Relaxed structures: AgAlO2

Biaxial strain was applied to AgAlO2 in the (0001) plane. Positive strain is tensile. The atoms and the rest of the lattice relaxed, so that the only stress is the imposed one.

AgAlO2 (R-3m), relaxed in rVV10 (VASP):
{"group": "R-3m", "cell": {"a": 2.924, "c": 18.61}, "sites": [["Ag", "3a", 0, 0, 0], ["Al", "3b", 0, 0, 0.5], ["O", "6c", 0, 0, 0.115]]}

AgAlO2 (R-3m), relaxed in OFR2 (VASP):
{"group": "R-3m", "cell": {"a": 2.88, "c": 18.314}, "sites": [["Ag", "3a", 0, 0, 0], ["Al", "3b", 0, 0, 0.5], ["O", "6c", 0, 0, 0.1144]]}

AgAlO2 (R-3m), -1.6% biaxial strain in the (0001) plane, relaxed in r2SCAN (VASP):
{"group": "R-3m", "cell": {"a": 2.833, "c": 18.458}, "sites": [["Ag", "3a", 0, 0, 0], ["Al", "3b", 0, 0, 0.5], ["O", "6c", 0, 0, 0.1144]]}

AgAlO2 (R-3m), -1.6% biaxial strain in the (0001) plane, relaxed in PBEsol (Quantum ESPRESSO):
{"group": "R-3m", "cell": {"a": 2.837, "c": 18.403}, "sites": [["Ag", "3a", 0, 0, 0], ["Al", "3b", 0, 0, 0.5], ["O", "6c", 0, 0, 0.1139]]}

AgAlO2 (R-3m), -1.6% biaxial strain in the (0001) plane, relaxed in rVV10 (VASP):
{"group": "R-3m", "cell": {"a": 2.878, "c": 18.69}, "sites": [["Ag", "3a", 0, 0, 0], ["Al", "3b", 0, 0, 0.5], ["O", "6c", 0, 0, 0.1146]]}

AgAlO2 (R-3m), -1.6% biaxial strain in the (0001) plane, relaxed in OFR2 (VASP):
{"group": "R-3m", "cell": {"a": 2.834, "c": 18.398}, "sites": [["Ag", "3a", 0, 0, 0], ["Al", "3b", 0, 0, 0.5], ["O", "6c", 0, 0, 0.1139]]}

AgAlO2 (R-3m), -0.8% biaxial strain in the (0001) plane, relaxed in r2SCAN (VASP):
{"group": "R-3m", "cell": {"a": 2.856, "c": 18.419}, "sites": [["Ag", "3a", 0, 0, 0], ["Al", "3b", 0, 0, 0.5], ["O", "6c", 0, 0, 0.1146]]}

AgAlO2 (R-3m), -0.8% biaxial strain in the (0001) plane, relaxed in PBEsol (Quantum ESPRESSO):
{"group": "R-3m", "cell": {"a": 2.86, "c": 18.36}, "sites": [["Ag", "3a", 0, 0, 0], ["Al", "3b", 0, 0, 0.5], ["O", "6c", 0, 0, 0.1141]]}

AgAlO2 (R-3m), -0.8% biaxial strain in the (0001) plane, relaxed in rVV10 (VASP):
{"group": "R-3m", "cell": {"a": 2.901, "c": 18.65}, "sites": [["Ag", "3a", 0, 0, 0], ["Al", "3b", 0, 0, 0.5], ["O", "6c", 0, 0, 0.1148]]}

AgAlO2 (R-3m), -0.8% biaxial strain in the (0001) plane, relaxed in OFR2 (VASP):
{"group": "R-3m", "cell": {"a": 2.857, "c": 18.356}, "sites": [["Ag", "3a", 0, 0, 0], ["Al", "3b", 0, 0, 0.5], ["O", "6c", 0, 0, 0.1142]]}

AgAlO2 (R-3m), +0.8% biaxial strain in the (0001) plane, relaxed in r2SCAN (VASP):
{"group": "R-3m", "cell": {"a": 2.902, "c": 18.341}, "sites": [["Ag", "3a", 0, 0, 0], ["Al", "3b", 0, 0, 0.5], ["O", "6c", 0, 0, 0.115]]}

AgAlO2 (R-3m), +0.8% biaxial strain in the (0001) plane, relaxed in PBEsol (Quantum ESPRESSO):
{"group": "R-3m", "cell": {"a": 2.906, "c": 18.273}, "sites": [["Ag", "3a", 0, 0, 0], ["Al", "3b", 0, 0, 0.5], ["O", "6c", 0, 0, 0.1146]]}

AgAlO2 (R-3m), +0.8% biaxial strain in the (0001) plane, relaxed in rVV10 (VASP):
{"group": "R-3m", "cell": {"a": 2.948, "c": 18.569}, "sites": [["Ag", "3a", 0, 0, 0], ["Al", "3b", 0, 0, 0.5], ["O", "6c", 0, 0, 0.1152]]}

AgAlO2 (R-3m), +0.8% biaxial strain in the (0001) plane, relaxed in OFR2 (VASP):
{"group": "R-3m", "cell": {"a": 2.903, "c": 18.271}, "sites": [["Ag", "3a", 0, 0, 0], ["Al", "3b", 0, 0, 0.5], ["O", "6c", 0, 0, 0.1146]]}

AgAlO2 (R-3m), +1.6% biaxial strain in the (0001) plane, relaxed in r2SCAN (VASP):
{"group": "R-3m", "cell": {"a": 2.925, "c": 18.301}, "sites": [["Ag", "3a", 0, 0, 0], ["Al", "3b", 0, 0, 0.5], ["O", "6c", 0, 0, 0.1152]]}

AgAlO2 (R-3m), +1.6% biaxial strain in the (0001) plane, relaxed in PBEsol (Quantum ESPRESSO):
{"group": "R-3m", "cell": {"a": 2.929, "c": 18.229}, "sites": [["Ag", "3a", 0, 0, 0], ["Al", "3b", 0, 0, 0.5], ["O", "6c", 0, 0, 0.1148]]}

AgAlO2 (R-3m), +1.6% biaxial strain in the (0001) plane, relaxed in rVV10 (VASP):
{"group": "R-3m", "cell": {"a": 2.971, "c": 18.528}, "sites": [["Ag", "3a", 0, 0, 0], ["Al", "3b", 0, 0, 0.5], ["O", "6c", 0, 0, 0.1154]]}

AgAlO2 (R-3m), +1.6% biaxial strain in the (0001) plane, relaxed in OFR2 (VASP):
{"group": "R-3m", "cell": {"a": 2.926, "c": 18.229}, "sites": [["Ag", "3a", 0, 0, 0], ["Al", "3b", 0, 0, 0.5], ["O", "6c", 0, 0, 0.1148]]}

AgAlO2 (R-3m), +1.6% biaxial strain in the (0001) plane, other dimensions held, relaxed in r2SCAN (VASP):
{"group": "R-3m", "cell": {"a": 2.925, "c": 18.38}, "sites": [["Ag", "3a", 0, 0, 0], ["Al", "3b", 0, 0, 0.5], ["O", "6c", 0, 0, 0.1152]]}

AgAlO2 (R-3m), +1.6% biaxial strain in the (0001) plane, other dimensions held, relaxed in PBEsol (Quantum ESPRESSO):
{"group": "R-3m", "cell": {"a": 2.929, "c": 18.316}, "sites": [["Ag", "3a", 0, 0, 0], ["Al", "3b", 0, 0, 0.5], ["O", "6c", 0, 0, 0.1148]]}

AgAlO2 (R-3m), +1.6% biaxial strain in the (0001) plane, other dimensions held, relaxed in rVV10 (VASP):
{"group": "R-3m", "cell": {"a": 2.971, "c": 18.61}, "sites": [["Ag", "3a", 0, 0, 0], ["Al", "3b", 0, 0, 0.5], ["O", "6c", 0, 0, 0.1154]]}

AgAlO2 (R-3m), +1.6% biaxial strain in the (0001) plane, other dimensions held, relaxed in OFR2 (VASP):
{"group": "R-3m", "cell": {"a": 2.926, "c": 18.314}, "sites": [["Ag", "3a", 0, 0, 0], ["Al", "3b", 0, 0, 0.5], ["O", "6c", 0, 0, 0.1148]]}
